Relaxed structures from a DFT study of gaseous SiMe2(OEt)2; name: diethoxydimethylsilane

They can include metastable forms and fragments. An ion may have rearranged or come apart. Learned potentials proposed many of the starting structures.

The neutral form of SiMe2(OEt)2 (6 C, 16 H, 2 O and 1 Si atoms, singlet), relaxed in ωB97X-D3(BJ):
25
pbc="F F F"
Si 0.308 1.113 -0.001
C -0.858 2.357 -0.74
H -1.019 3.206 -0.058
H -0.444 2.748 -1.684
H -1.835 1.906 -0.97
C 2.022 1.776 0.277
H 2.49 2.074 -0.674
H 1.995 2.655 0.939
H 2.663 1.019 0.755
C -1.713 -1.299 1.468
C -1.515 0.177 1.782
O -0.197 0.614 1.488
H -1.593 -1.49 0.39
H -0.976 -1.909 2.014
H -2.722 -1.624 1.768
H -2.255 0.785 1.229
H -1.686 0.363 2.855
C 0.717 -2.395 -1.812
C 1.16 -1.278 -0.884
O 0.327 -0.142 -1.073
H 1.365 -3.278 -1.693
H 0.763 -2.064 -2.861
H -0.321 -2.692 -1.592
H 2.212 -1.005 -1.091
H 1.111 -1.615 0.168

The cation of SiMe2(OEt)2 (6 C, 16 H, 2 O and 1 Si atoms, charge +1, doublet), relaxed in ωB97X-D3(BJ):
25
pbc="F F F"
Si 0.42 -0.515 0.715
C 0.931 -2.164 1.354
H 1.982 -2.138 1.676
H 0.298 -2.381 2.232
H 0.79 -2.956 0.606
C 1.714 -0.371 -0.997
H 2.69 -0.423 -0.5
H 1.395 -1.253 -1.565
H 1.407 0.606 -1.385
C -2.087 -0.765 -2.089
C -1.857 -1.251 -0.675
O -1.01 -0.318 0.04
H -2.538 0.238 -2.087
H -2.774 -1.451 -2.607
H -1.147 -0.729 -2.662
H -2.799 -1.301 -0.108
H -1.395 -2.253 -0.655
C 0.57 2.876 0.453
C 0.389 2.061 1.717
O 0.931 0.722 1.569
H 1.632 2.934 0.168
H -0.016 2.458 -0.381
H 0.212 3.902 0.627
H -0.674 1.97 1.991
H 0.935 2.5 2.563
